Relaxed point defects in W4SeS7 (P63mc)

Each is one defect in a periodic cell, named by the atoms that it adds and removes. Nearby atoms may have rearranged, and its site needn't be the most stable one. Unless it was free, the lattice is the bulk crystal's, which may come from another functional.

One interstitial S atom (S43Se6W24, charge -2), relaxed in r2SCAN+rVV10:
73
Lattice="9.5544 5.5162 0 0 11.0324 0 0 0 12.6156" pbc="T T T"
S 1.6 0.927 1.436
S 7.958 6.442 1.438
S 0 9.19 1.436
S 0.001 3.697 1.496
S 3.193 3.704 1.469
S 6.359 3.673 1.497
S 1.606 6.422 1.47
S 4.756 6.432 1.468
S 3.202 9.188 1.491
S 6.366 9.219 1.467
S 7.948 11.939 1.469
S 4.801 11.952 1.47
W 0.002 1.824 2.999
W 3.201 1.851 2.986
W 1.608 4.598 3.042
W 4.773 4.614 3.04
W 7.98 4.61 3.002
W 0 7.343 2.987
W 3.178 7.345 3.039
W 6.355 7.367 2.981
W 1.58 10.125 2.993
W 4.786 10.13 3.039
W 7.949 10.115 3.04
W 6.381 12.864 3.042
S 7.957 6.445 4.544
S 0.009 9.194 4.541
S 1.604 11.955 4.536
S 3.194 3.667 4.589
S 1.58 6.442 4.589
S 4.79 6.45 4.588
S 6.367 9.182 4.587
S 4.77 11.967 4.588
S 7.979 11.956 4.59
Se 0.002 3.651 4.757
Se 6.398 3.695 4.758
Se 3.164 9.21 4.751
S 9.548 5.522 6.295
S 1.578 4.589 8.018
S 4.787 4.581 8.019
S 0 7.372 8.048
S 3.188 7.363 8.019
S 4.768 10.098 8.019
S 7.976 10.103 8.018
S 3.165 12.855 8.046
S 6.365 12.879 8.018
S 7.951 4.592 8.072
S 6.388 7.339 8.053
S 9.547 7.354 8.066
S 1.599 10.102 8.061
W 0.002 3.687 9.623
W 3.176 3.686 9.573
W 1.61 6.429 9.574
W 4.767 6.417 9.576
W 7.979 6.42 9.621
W 3.198 9.181 9.623
W 6.377 9.204 9.576
W 1.573 11.936 9.611
W 4.787 11.932 9.574
W 7.946 11.946 9.573
W 6.356 14.695 9.623
W 9.553 14.726 9.613
S 1.606 4.606 11.143
S 4.758 4.594 11.141
S 3.189 7.333 11.143
S 4.794 10.113 11.143
S 7.951 10.122 11.141
S 6.363 12.846 11.143
S 0.002 1.843 11.176
S 1.6 10.104 11.171
S 7.953 15.618 11.177
Se 0.001 7.334 11.292
Se 6.353 7.359 11.297
Se 3.198 12.873 11.291

One interstitial S atom (S43Se6W24, charge -1, atomic moments summing to 0.8 μB), relaxed in r2SCAN+rVV10:
73
Lattice="9.5544 5.5162 0 0 11.0324 0 0 0 12.6156" pbc="T T T"
S 1.594 1.065 1.451
S 3.182 3.843 1.474
S 6.355 3.808 1.513
S 1.585 6.571 1.505
S 4.739 6.568 1.48
S 7.949 6.582 1.45
S 3.189 9.325 1.512
S 6.363 9.362 1.473
S 9.55 9.356 1.508
S 4.802 12.087 1.483
S 7.956 12.086 1.502
S 9.548 14.844 1.48
W 3.201 1.998 2.996
W 4.763 4.748 3.05
W 7.959 4.761 3.022
W 6.338 7.514 2.99
W 9.549 7.49 3.007
W 1.583 10.276 3.02
W 9.545 13.006 3.042
W 1.601 4.739 3.058
W 3.17 7.484 3.06
W 4.781 10.264 3.05
W 7.943 10.255 3.056
W 6.376 13 3.062
S 1.62 1.096 4.532
S 7.917 6.617 4.53
S 3.189 3.807 4.599
S 1.581 6.575 4.619
S 4.782 6.585 4.598
S 6.357 9.321 4.597
S 4.763 12.104 4.598
S 7.963 12.089 4.621
S 9.549 14.907 4.589
Se 6.379 3.833 4.773
Se 3.166 9.349 4.771
Se 9.55 9.311 4.769
S -0.001 11.027 6.297
S 0.007 1.641 8.015
S 4.793 4.444 8.009
S 1.595 4.458 7.987
S 0.006 7.234 8.035
S 3.198 7.225 8.009
S 6.387 7.2 8.031
S 4.774 9.962 8.01
S 7.975 9.972 7.989
S 3.181 12.716 8.03
S 6.368 12.738 8.007
S 1.637 9.928 8.076
S 7.938 15.448 8.075
W 0.011 3.539 9.566
W 3.181 3.55 9.554
W 1.614 6.29 9.558
W 4.774 6.282 9.563
W 7.974 6.269 9.59
W 3.217 9.033 9.618
W 0.007 9.061 9.609
W 6.385 9.067 9.555
W 1.595 11.784 9.589
W 4.795 11.798 9.564
W 7.955 11.807 9.557
W 6.356 14.549 9.613
S 0.007 1.702 11.124
S 1.594 4.459 11.111
S 4.757 4.459 11.129
S 3.192 7.185 11.134
S 4.811 9.978 11.132
S 7.975 9.973 11.107
S 6.373 12.703 11.134
S 1.612 9.965 11.163
S 7.956 15.482 11.163
Se 0.006 7.193 11.283
Se 6.366 7.226 11.276
Se 3.201 12.742 11.276

One interstitial Se atom (S42Se7W24, charge -2), relaxed in r2SCAN+rVV10:
73
Lattice="9.5544 5.5162 0 0 11.0324 0 0 0 12.6156" pbc="T T T"
S 1.604 0.931 1.396
S 3.193 3.708 1.443
S 1.607 6.418 1.444
S 4.749 6.429 1.441
S 7.949 6.445 1.399
S 6.363 9.225 1.441
S 7.942 11.935 1.444
S 4.804 11.952 1.444
S 9.553 14.699 1.397
S 0 3.704 1.465
S 6.351 3.669 1.466
S 3.207 9.183 1.46
W 6.346 7.371 2.947
W 1.582 10.122 2.946
W 0.001 1.827 2.953
W 3.205 1.855 2.953
W 1.607 4.596 3.018
W 4.773 4.614 3.016
W 7.976 4.607 2.956
W 3.174 7.344 3.013
W 4.784 10.131 3.013
W 7.947 10.112 3.015
W 6.381 12.864 3.018
W 9.553 12.851 2.954
S 7.945 6.451 4.487
S 0.008 9.185 4.485
S 1.609 11.957 4.481
S 3.195 3.667 4.564
S 1.577 6.439 4.564
S 4.787 6.451 4.562
S 6.363 9.182 4.562
S 4.769 11.969 4.563
S 7.979 11.953 4.565
Se 0.001 3.641 4.73
Se 6.405 3.7 4.731
Se 3.155 9.214 4.722
Se 9.549 5.52 6.298
S 1.578 4.591 8.042
S 4.788 4.579 8.043
S 3.192 7.365 8.045
S 4.769 10.096 8.045
S 7.979 10.106 8.043
S 6.364 12.88 8.043
S 7.946 4.589 8.127
S 6.397 7.335 8.083
S 0.001 7.382 8.076
S 9.548 7.364 8.123
S 1.61 10.097 8.117
S 3.158 12.85 8.075
W 3.176 3.686 9.596
W 1.612 6.431 9.598
W 4.769 6.415 9.6
W 6.38 9.205 9.6
W 4.788 11.932 9.598
W 7.947 11.948 9.597
W 0.003 3.695 9.656
W 7.978 6.422 9.667
W 0 9.207 9.659
W 3.207 9.177 9.659
W 1.577 11.938 9.657
W 6.351 14.692 9.656
S 0.003 1.851 11.216
S 1.611 4.61 11.17
S 4.754 4.595 11.167
S 3.192 7.327 11.17
S 1.608 10.1 11.212
S 4.801 10.116 11.17
S 7.95 10.127 11.167
S 6.363 12.842 11.169
S 7.948 15.614 11.217
Se 0.002 7.326 11.32
Se 6.348 7.364 11.325
Se 3.207 12.878 11.319

One interstitial Se atom (S42Se7W24, charge -1, atomic moments summing to 0.8 μB), relaxed in r2SCAN+rVV10:
73
Lattice="9.5544 5.5162 0 0 11.0324 0 0 0 12.6156" pbc="T T T"
S 1.561 0.995 1.408
S 3.147 3.774 1.444
S 4.698 6.494 1.446
S 7.906 6.511 1.41
S 6.323 9.293 1.444
S 9.51 14.765 1.437
S 6.311 3.731 1.476
S 1.554 6.491 1.469
S 3.158 9.249 1.477
S 9.512 9.287 1.473
S 4.769 12.012 1.451
S 7.914 12.006 1.463
W 3.169 1.926 2.957
W 1.564 4.663 3.028
W 4.727 4.677 3.02
W 7.917 4.684 2.975
W 3.131 7.41 3.029
W 6.292 7.443 2.952
W 9.509 7.418 2.962
W 1.547 10.2 2.974
W 4.741 10.193 3.021
W 7.905 10.182 3.026
W 6.34 12.927 3.029
W 9.506 12.92 2.998
S 1.579 1.021 4.483
S 7.872 6.543 4.477
S 9.508 14.801 4.518
S 3.153 3.733 4.57
S 1.539 6.499 4.586
S 4.742 6.515 4.568
S 6.317 9.248 4.567
S 4.727 12.033 4.569
S 7.926 12.014 4.588
Se 6.346 3.762 4.74
Se 9.512 9.231 4.738
Se 3.12 9.28 4.74
Se 0.001 11.031 6.301
S 1.63 4.533 8.018
S 4.83 4.514 8.038
S 3.238 7.299 8.04
S 4.813 10.033 8.039
S 8.017 10.047 8.021
S 6.404 12.813 8.036
S 0.05 1.747 8.085
S 0.045 7.313 8.068
S 6.432 7.27 8.063
S 1.684 10.002 8.131
S 3.213 12.787 8.064
S 7.978 15.523 8.123
W 0.05 3.626 9.61
W 3.216 3.624 9.585
W 8.011 6.344 9.636
W 1.652 6.363 9.588
W 4.812 6.353 9.592
W 6.424 9.14 9.584
W 1.636 11.86 9.638
W 4.832 11.869 9.593
W 7.99 11.882 9.587
W 0.047 9.133 9.653
W 3.263 9.104 9.657
W 6.388 14.62 9.652
S 1.638 4.539 11.149
S 8.006 10.053 11.144
S 0.044 1.783 11.172
S 4.791 4.533 11.161
S 3.232 7.256 11.166
S 1.655 10.035 11.205
S 4.854 10.053 11.165
S 6.408 12.774 11.166
S 7.989 15.552 11.204
Se 0.041 7.261 11.315
Se 6.397 7.301 11.307
Se 3.244 12.818 11.31

One interstitial W atom (S42Se6W25, charge +4), relaxed in r2SCAN+rVV10:
73
Lattice="9.5544 5.5162 0 0 11.0324 0 0 0 12.6156" pbc="T T T"
S 1.527 6.348 1.605
S 4.692 6.348 1.604
S 7.881 6.367 1.608
S 3.118 9.126 1.62
S 6.294 9.132 1.608
S 9.481 9.131 1.643
S 7.873 11.893 1.614
S 9.465 14.638 1.596
S 3.11 3.563 1.668
S 1.515 11.898 1.655
S 4.691 11.891 1.668
S 6.289 14.632 1.654
W 1.49 10.014 3.148
W 1.525 4.534 3.192
W 4.689 4.535 3.192
W 3.106 7.269 3.151
W 6.282 7.287 3.162
W 9.43 7.299 3.194
W 4.723 10.022 3.176
W 7.875 10.06 3.178
W 6.319 12.803 3.207
W 9.485 12.801 3.161
W 7.895 15.566 3.18
W 3.107 12.777 3.269
S 1.52 6.377 4.72
S 4.696 6.376 4.722
S 7.844 6.371 4.733
S 6.31 9.106 4.732
S 1.409 11.816 4.709
S 7.925 11.886 4.735
S 9.478 14.622 4.727
S 3.109 3.648 4.764
S 4.766 11.826 4.774
Se 3.112 9.1 4.926
Se 9.466 9.151 4.913
Se 6.307 14.665 4.916
W 2.993 11.41 6.32
S 0.054 1.917 7.844
S 1.691 10.095 7.831
S 4.827 10.211 7.839
S 3.385 1.965 7.934
S 1.659 4.68 7.852
S 4.873 4.687 7.875
S 8.016 4.653 7.853
S 0.063 7.387 7.899
S 3.273 7.394 7.871
S 6.444 7.421 7.892
S 8.033 10.178 7.872
S 6.466 12.927 7.883
W 1.685 11.993 9.348
W 0.08 3.742 9.41
W 6.453 3.738 9.433
W 3.26 3.801 9.423
W 1.682 6.489 9.431
W 4.855 6.496 9.439
W 8.057 6.49 9.407
W 3.279 9.233 9.433
W 0.054 9.254 9.405
W 6.45 9.267 9.427
W 8.031 11.999 9.444
W 4.913 12.012 9.478
S 0.112 1.88 10.936
S 1.666 10.182 10.941
S 1.656 4.659 10.988
S 4.858 4.662 10.996
S 8.049 4.665 10.977
S 3.263 7.415 10.995
S 4.855 10.161 11
S 8.044 10.155 10.986
S 6.472 12.947 11.019
Se 3.245 1.907 11.127
Se 0.082 7.428 11.148
Se 6.468 7.421 11.144

One interstitial W atom (S42Se6W25, charge +3, atomic moments summing to 2.8 μB), relaxed in r2SCAN+rVV10:
73
Lattice="9.5544 5.5162 0 0 11.0324 0 0 0 12.6156" pbc="T T T"
S 3.171 3.643 1.543
S 1.579 6.372 1.555
S 4.764 6.372 1.554
S 7.945 6.388 1.566
S 3.171 9.118 1.567
S 6.37 9.137 1.55
S 9.531 9.14 1.589
S 1.555 11.904 1.553
S 4.787 11.905 1.554
S 7.953 11.904 1.565
S 6.367 14.657 1.589
S 9.527 14.653 1.553
W 1.586 4.544 3.122
W 4.757 4.544 3.121
W 3.172 7.259 3.108
W 6.348 7.303 3.121
W 9.516 7.304 3.132
W 1.558 10.047 3.088
W 4.785 10.045 3.086
W 7.935 10.073 3.128
W 3.169 12.84 3.074
W 6.383 12.821 3.13
W 9.547 12.818 3.122
W 7.962 15.588 3.131
S 1.597 11.886 4.639
S 4.75 11.887 4.631
S 3.173 3.621 4.668
S 1.58 6.368 4.674
S 4.766 6.367 4.674
S 7.931 6.39 4.685
S 6.353 9.139 4.674
S 7.967 11.904 4.686
S 9.548 14.656 4.676
Se 3.173 9.11 4.821
Se 9.533 9.154 4.851
Se 6.364 14.669 4.852
W 3.179 11.19 6.354
S 0.015 1.886 7.932
S 7.961 4.645 7.919
S 1.599 4.663 7.919
S 4.796 4.662 7.918
S 0.002 7.397 7.945
S 3.197 7.407 7.927
S 6.394 7.396 7.946
S 4.777 10.168 7.942
S 7.99 10.158 7.921
S 6.381 12.918 7.929
S 3.201 1.892 8.01
S 1.619 10.165 7.954
W 1.573 0.97 9.529
W 0.021 3.726 9.482
W 6.378 3.727 9.481
W 3.198 3.779 9.484
W 1.613 6.484 9.482
W 4.783 6.484 9.481
W 7.99 6.473 9.484
W 3.203 9.222 9.519
W 6.407 9.245 9.481
W 4.826 12 9.526
W 7.963 11.99 9.483
W 9.541 14.761 9.483
S 7.968 4.641 11.042
S 1.604 4.656 11.043
S 4.792 4.655 11.042
S 7.98 10.156 11.041
S 3.197 7.389 11.053
S 9.553 7.413 11.059
S 1.589 10.148 11.053
S 4.808 10.15 11.055
S 6.398 12.929 11.057
Se 3.199 1.911 11.213
Se 0.007 7.404 11.2
Se 6.388 7.405 11.199

S in place of one W atom (S43Se6W23, charge -2), loosely relaxed in r2SCAN+rVV10:
72
Lattice="9.5544 5.5162 0 0 11.0324 0 0 0 12.6156" pbc="T T T"
S 0.243 3.534 1.327
S 3.21 3.66 1.581
S 6.359 3.731 1.606
S 1.468 6.412 1.612
S 4.676 6.427 1.556
S 7.917 6.547 1.609
S 3.132 9.169 1.603
S 6.275 9.167 1.58
S 1.618 11.932 1.581
S 4.784 11.946 1.564
S 7.935 12.042 1.584
S 9.509 14.796 1.556
S 8.66 9.7 3.036
W 0.076 1.891 3.134
W 1.582 4.498 3.135
W 4.744 4.625 3.134
W 7.953 4.682 3.133
W 3.104 7.315 3.133
W 6.22 7.38 3.129
W 1.55 10.12 3.132
W 4.738 10.125 3.125
W 3.211 12.852 3.133
W 6.337 12.896 3.128
W 9.454 12.985 3.132
S 6.311 9.175 4.65
S 3.207 3.658 4.686
S 1.464 6.413 4.651
S 4.683 6.429 4.704
S 7.913 6.552 4.651
S 1.618 11.935 4.685
S 4.792 11.94 4.69
S 7.948 12.021 4.662
S 9.512 14.794 4.705
Se 6.363 3.721 4.843
Se 3.145 9.173 4.844
Se 0.246 3.53 5.125
S 1.598 4.607 7.924
S 4.782 4.599 7.919
S 7.965 4.598 7.92
S 9.551 7.349 7.925
S 0.002 7.357 7.944
S 3.187 7.356 7.92
S 6.371 7.357 7.944
S 1.595 10.111 7.919
S 4.784 10.111 7.913
S 7.965 10.114 7.919
S 3.189 12.872 7.94
S 6.377 12.87 7.913
W 0.006 3.677 9.477
W 3.189 3.691 9.479
W 1.606 6.437 9.486
W 4.769 6.432 9.483
W 7.97 6.427 9.485
W 0.002 9.206 9.483
W 3.193 9.194 9.477
W 6.372 9.206 9.482
W 1.585 11.945 9.479
W 4.796 11.944 9.476
W 7.955 11.948 9.482
W 6.375 14.707 9.477
S 0.002 1.836 11.033
S 1.598 4.6 11.033
S 4.782 4.595 11.035
S 7.961 4.596 11.041
S 3.187 7.36 11.041
S 1.598 10.113 11.035
S 4.781 10.115 11.037
S 7.967 10.113 11.037
S 6.372 12.87 11.037
Se 6.368 7.359 11.21
Se 3.191 12.87 11.198
Se 9.553 12.874 11.21

S in place of one W atom (S43Se6W23, charge -1, atomic moments summing to 0.8 μB), loosely relaxed in r2SCAN+rVV10:
72
Lattice="9.5544 5.5162 0 0 11.0324 0 0 0 12.6156" pbc="T T T"
S 0.227 3.544 1.345
S 3.207 3.653 1.581
S 6.356 3.746 1.607
S 1.482 6.417 1.609
S 4.681 6.427 1.562
S 7.921 6.534 1.608
S 6.264 9.15 1.578
S 3.118 9.166 1.607
S 1.622 11.939 1.58
S 4.814 11.928 1.589
S 7.943 12.064 1.578
S 9.512 14.793 1.561
S 8.651 9.707 3.048
W 0.071 1.884 3.137
W 1.586 4.508 3.138
W 4.732 4.625 3.139
W 7.954 4.676 3.14
W 3.11 7.317 3.14
W 6.239 7.359 3.135
W 1.543 10.131 3.138
W 4.732 10.072 3.131
W 3.217 12.849 3.137
W 6.38 12.929 3.132
W 9.483 12.979 3.136
S 3.201 3.651 4.693
S 1.476 6.415 4.663
S 4.688 6.429 4.71
S 7.918 6.541 4.662
S 6.293 9.157 4.669
S 1.62 11.945 4.693
S 4.819 11.925 4.675
S 7.952 12.039 4.674
S 9.514 14.788 4.711
Se 6.358 3.735 4.855
Se 3.129 9.171 4.854
Se 0.23 3.541 5.114
S 3.188 1.839 7.936
S 1.595 4.607 7.921
S 4.779 4.6 7.914
S 7.962 4.599 7.915
S 0 7.358 7.939
S 3.185 7.357 7.915
S 6.369 7.357 7.939
S 9.549 7.351 7.922
S 1.593 10.113 7.914
S 4.781 10.113 7.909
S 7.962 10.115 7.915
S 6.374 12.872 7.909
W 0.002 3.679 9.474
W 3.188 3.691 9.475
W 1.604 6.437 9.479
W 4.766 6.432 9.477
W 7.968 6.428 9.479
W -0.001 9.208 9.477
W 3.19 9.196 9.472
W 6.369 9.207 9.477
W 1.584 11.946 9.475
W 4.794 11.945 9.471
W 7.953 11.949 9.477
W 6.372 14.708 9.472
S -0.001 1.837 11.027
S 1.595 4.602 11.027
S 4.78 4.596 11.029
S 7.958 4.597 11.034
S 3.184 7.361 11.034
S 1.596 10.114 11.029
S 4.778 10.116 11.031
S 7.963 10.115 11.032
S 6.37 12.872 11.031
Se 6.366 7.358 11.2
Se 3.19 12.87 11.192
Se 9.552 12.876 11.2

Se in place of one W atom (S42Se7W23, charge -2), loosely relaxed in r2SCAN+rVV10:
72
Lattice="9.5544 5.5162 0 0 11.0324 0 0 0 12.6156" pbc="T T T"
S 0.259 3.523 1.354
S 3.213 3.66 1.576
S 6.355 3.725 1.599
S 1.494 6.415 1.602
S 4.694 6.432 1.559
S 7.924 6.514 1.598
S 3.131 9.167 1.593
S 6.272 9.169 1.582
S 1.613 11.922 1.576
S 4.775 11.946 1.573
S 7.927 12.043 1.58
S 9.511 14.771 1.56
W 0.062 1.845 3.134
W 1.614 4.528 3.134
W 4.746 4.623 3.135
W 7.949 4.659 3.135
W 3.118 7.323 3.135
W 6.252 7.354 3.13
Se 8.443 9.79 3.099
W 1.551 10.11 3.134
W 4.712 10.118 3.13
W 3.2 12.853 3.133
W 6.327 12.909 3.132
W 9.486 12.961 3.132
S 3.211 3.658 4.691
S 1.489 6.415 4.662
S 4.701 6.433 4.703
S 7.922 6.519 4.663
S 6.295 9.174 4.665
S 1.614 11.924 4.69
S 4.78 11.942 4.687
S 7.936 12.031 4.679
S 9.514 14.768 4.704
Se 6.359 3.717 4.852
Se 3.142 9.17 4.856
Se 0.243 3.529 5.085
S 1.598 4.594 7.923
S 4.781 4.588 7.918
S 0.002 7.345 7.943
S 3.188 7.345 7.918
S 6.372 7.346 7.943
S 9.553 7.339 7.923
S 1.595 10.101 7.919
S 4.783 10.102 7.913
S 7.965 10.103 7.917
S 3.187 12.862 7.94
S 6.375 12.86 7.913
S 7.965 15.619 7.919
W 0.006 3.666 9.477
W 3.188 3.68 9.479
W 1.607 6.424 9.483
W 4.77 6.421 9.481
W 7.972 6.416 9.483
W 0.002 9.195 9.481
W 3.193 9.184 9.476
W 6.372 9.196 9.481
W 1.585 11.935 9.479
W 4.795 11.934 9.476
W 7.954 11.936 9.481
W 6.375 14.696 9.476
S 0.002 1.826 11.033
S 1.597 4.589 11.033
S 4.782 4.585 11.033
S 3.188 7.349 11.039
S 1.598 10.101 11.034
S 4.781 10.105 11.036
S 7.967 10.102 11.036
S 6.372 12.86 11.036
S 7.962 15.617 11.039
Se -0.001 7.346 11.207
Se 6.37 7.347 11.206
Se 3.19 12.86 11.2

W in place of one S atom (S41Se6W25, charge +2), relaxed in r2SCAN+rVV10:
72
Lattice="9.5544 5.5162 0 0 11.0324 0 0 0 12.6156" pbc="T T T"
S 3.197 3.723 1.63
S 4.763 6.479 1.649
S 6.394 9.196 1.624
S 1.561 11.92 1.629
S 7.972 11.932 1.625
S 4.77 11.957 1.554
S 9.51 14.702 1.65
S 0.028 3.662 1.656
S 6.334 3.689 1.673
S 7.943 6.418 1.652
S 1.598 6.462 1.652
S 3.157 9.22 1.672
W 1.606 4.616 3.2
W 4.753 4.642 3.201
W 7.937 4.585 3.218
W 9.546 7.335 3.2
W 3.183 7.383 3.217
W 6.362 7.367 3.204
W 1.544 10.114 3.201
W 7.979 10.104 3.178
W 4.806 10.179 3.188
W 6.327 12.814 3.19
W 3.201 12.863 3.171
W 9.541 12.873 3.205
S 6.395 9.226 4.747
S 7.948 11.915 4.748
S 3.19 3.687 4.755
S 7.947 6.431 4.764
S 1.591 6.453 4.764
S 4.772 6.466 4.768
S 1.588 11.946 4.756
S 9.528 14.701 4.768
Se 0.013 3.671 4.915
Se 6.297 3.641 4.95
Se 3.183 9.275 4.95
W 4.71 11.992 4.955
S 0.007 1.831 7.881
S 1.602 4.594 7.881
S 4.788 4.6 7.88
S 0.012 7.347 7.91
S 3.193 7.347 7.883
S 6.382 7.348 7.911
S 1.595 10.102 7.88
S 4.794 10.121 7.874
S 7.979 10.102 7.882
S 3.215 12.853 7.888
S 6.371 12.852 7.874
S 7.972 15.625 7.883
W 0.016 3.668 9.439
W 3.199 3.684 9.43
W 1.616 6.422 9.444
W 4.777 6.427 9.443
W 7.985 6.422 9.444
W 0.007 9.198 9.443
W 3.194 9.189 9.433
W 6.386 9.202 9.44
W 1.594 11.936 9.431
W 7.963 11.933 9.439
W 6.378 14.704 9.432
W 4.801 11.938 9.453
S 0.016 1.829 10.995
S 1.609 4.587 10.995
S 4.787 4.589 10.993
S 3.194 7.355 10.997
S 1.603 10.107 10.993
S 4.786 10.104 10.995
S 7.977 10.103 10.998
S 6.382 12.868 10.994
S 7.966 15.62 10.997
Se 0.009 7.345 11.16
Se 6.382 7.351 11.16
Se 3.19 12.868 11.151

W in place of one S atom (S41Se6W25, charge -2), relaxed in r2SCAN+rVV10:
72
Lattice="9.5544 5.5162 0 0 11.0324 0 0 0 12.6156" pbc="T T T"
W 4.726 11.084 0.949
S 3.168 3.607 1.511
S 1.592 6.437 1.537
S 4.743 6.447 1.512
S 7.9 6.439 1.547
S 3.16 9.354 1.537
S 6.323 9.363 1.518
S 1.566 11.927 1.529
S 7.911 11.914 1.515
S 6.315 14.636 1.534
S 9.519 14.699 1.538
S 9.525 9.173 1.567
W 6.289 12.742 3.035
W 3.183 12.776 3.049
W 1.586 4.57 3.082
W 4.725 4.573 3.057
W 7.921 4.573 3.084
W 9.51 7.326 3.105
W 3.187 7.362 3.099
W 6.298 7.37 3.102
W 1.524 10.123 3.12
W 7.951 10.127 3.122
W 9.521 12.858 3.089
W 4.745 10.065 3.247
S 1.569 0.917 4.65
S 3.172 3.626 4.61
S 1.58 6.415 4.628
S 4.745 6.396 4.643
S 7.9 6.408 4.641
S 7.918 11.957 4.64
S 6.402 9.156 4.728
S 4.737 11.927 4.674
S 9.485 14.683 4.656
Se 0.002 3.656 4.827
Se 6.308 14.651 4.765
Se 3.082 9.149 4.9
S 7.994 10.138 7.949
S 0.049 1.87 7.965
S 3.214 1.862 7.986
S 1.635 4.632 7.954
S 4.804 4.639 7.97
S 8.002 4.638 7.956
S 0.036 7.392 7.986
S 3.218 7.402 7.965
S 6.411 7.401 7.981
S 1.64 10.152 7.96
S 4.808 10.156 7.99
S 6.406 12.909 7.959
W 0.041 3.723 9.516
W 3.201 3.704 9.518
W 6.415 3.712 9.518
W 1.644 6.463 9.522
W 4.806 6.487 9.523
W 8.009 6.466 9.521
W 3.211 9.232 9.545
W 6.416 9.246 9.538
W 0.047 9.255 9.523
W 4.821 12 9.53
W 7.979 11.961 9.519
W 1.637 11.964 9.554
S 0.031 1.879 11.081
S 1.63 4.63 11.082
S 4.805 4.632 11.064
S 7.997 4.638 11.077
S 3.215 7.389 11.091
S 1.63 10.14 11.109
S 8.005 10.142 11.089
S 6.415 12.908 11.084
Se 0.033 7.384 11.236
S 4.81 10.21 11.155
Se 6.413 7.395 11.256
Se 3.243 12.852 11.335

W in place of one S atom (S41Se6W25, charge -4), relaxed in r2SCAN+rVV10:
72
Lattice="9.5544 5.5162 0 0 11.0324 0 0 0 12.6156" pbc="T T T"
W 4.851 11.908 0.301
S 6.412 9.197 1.445
S 7.979 11.911 1.444
S 0.031 3.658 1.516
S 3.197 3.712 1.46
S 6.35 3.705 1.471
S 1.595 6.43 1.5
S 7.967 6.436 1.5
S 4.773 6.469 1.485
S 3.152 9.196 1.472
S 1.569 11.923 1.459
S 9.523 14.695 1.483
W 4.793 10.162 2.889
W 3.223 12.848 2.901
W 6.333 12.831 2.888
W 4.761 4.623 3.024
W 6.369 7.362 3.05
W 1.561 10.112 3.023
W 7.969 10.107 3.026
W 9.547 12.866 3.049
W 0.005 1.821 3.063
W 1.609 4.6 3.063
W 7.966 4.601 3.055
W 3.182 7.348 3.056
S 4.781 11.949 4.431
S 3.207 3.622 4.549
S 6.337 9.234 4.544
S 1.651 11.957 4.549
S 7.909 11.958 4.544
S 1.589 6.438 4.611
S 4.78 6.435 4.606
S 7.958 6.436 4.611
S 0.001 9.19 4.605
Se 3.218 9.238 4.711
Se 6.348 14.657 4.711
Se 9.553 9.194 4.779
S 0.027 1.827 7.983
S 1.617 4.581 7.982
S 4.787 4.607 7.994
S 3.192 7.401 8.008
S 6.36 7.395 8.029
S 1.591 10.101 7.993
S 7.973 10.107 7.998
S 9.515 12.861 8.03
S 7.927 15.601 8.009
S 4.776 10.202 8.124
S 3.261 12.828 8.138
S 6.292 12.829 8.125
W 0.022 3.667 9.548
W 1.602 6.426 9.531
W 7.976 6.433 9.531
W 3.231 3.711 9.562
W 6.302 3.68 9.589
W 4.768 6.437 9.561
W 3.151 9.252 9.588
W 6.409 9.256 9.583
W 1.59 11.896 9.563
W 7.927 11.887 9.583
W 9.55 14.719 9.562
W 4.781 11.949 9.807
S 0 1.827 11.095
S 1.604 4.605 11.096
S 7.95 4.605 11.096
S 3.172 7.363 11.096
S 4.763 4.623 11.153
S 1.565 10.114 11.153
S 8.003 10.09 11.152
Se 0.004 7.343 11.255
Se 6.383 7.358 11.256
S 4.778 10.084 11.416
S 6.392 12.886 11.413
Se 3.092 1.895 11.573

W in place of one S atom (S41Se6W25, charge +1, atomic moments summing to 0.9 μB), loosely relaxed in r2SCAN+rVV10:
72
Lattice="9.5544 5.5162 0 0 11.0324 0 0 0 12.6156" pbc="T T T"
S 6.389 9.195 1.639
S 7.972 11.936 1.638
S 4.765 11.96 1.574
S 1.563 0.903 1.652
S 0.021 3.666 1.679
S 3.185 3.713 1.652
S 6.338 3.694 1.676
S 7.943 6.422 1.673
S 1.595 6.461 1.673
S 4.762 6.476 1.663
S 3.155 9.215 1.676
S 9.513 14.705 1.663
W 1.605 4.615 3.218
W 4.749 4.635 3.215
W 7.936 4.584 3.232
W 9.547 7.336 3.218
W 3.184 7.385 3.231
W 6.356 7.369 3.221
W 1.547 10.12 3.216
W 7.966 10.112 3.196
W 4.791 10.179 3.184
W 6.321 12.829 3.184
W 3.221 12.852 3.188
W 9.537 12.877 3.221
S 3.201 3.672 4.765
S 7.945 6.431 4.779
S 1.59 6.455 4.78
S 4.768 6.465 4.783
S 6.376 9.239 4.761
S 1.607 11.943 4.765
S 7.928 11.926 4.761
S 9.527 14.705 4.784
Se 0.007 3.674 4.929
Se 3.189 9.292 4.958
Se 6.285 14.659 4.958
W 4.756 11.97 5.073
S 0.009 1.83 7.861
S 1.604 4.593 7.861
S 4.788 4.598 7.861
S 0.013 7.346 7.89
S 3.195 7.347 7.863
S 6.383 7.347 7.891
S 1.598 10.102 7.861
S 4.794 10.121 7.864
S 7.978 10.103 7.863
S 3.217 12.852 7.876
S 6.37 12.851 7.863
S 7.973 15.623 7.862
W 0.017 3.667 9.42
W 3.2 3.684 9.415
W 1.617 6.421 9.425
W 4.778 6.426 9.424
W 7.986 6.42 9.425
W 0.009 9.198 9.424
W 3.195 9.188 9.418
W 6.387 9.2 9.424
W 1.595 11.935 9.415
W 4.802 11.937 9.443
W 7.965 11.932 9.424
W 6.379 14.704 9.417
S 0.015 1.829 10.977
S 1.608 4.587 10.977
S 4.788 4.589 10.976
S 3.194 7.353 10.979
S 1.603 10.107 10.976
S 4.787 10.099 10.982
S 7.979 10.103 10.981
S 6.386 12.868 10.981
S 7.968 15.621 10.979
Se 0.011 7.346 11.144
Se 6.382 7.348 11.145
Se 3.188 12.869 11.14
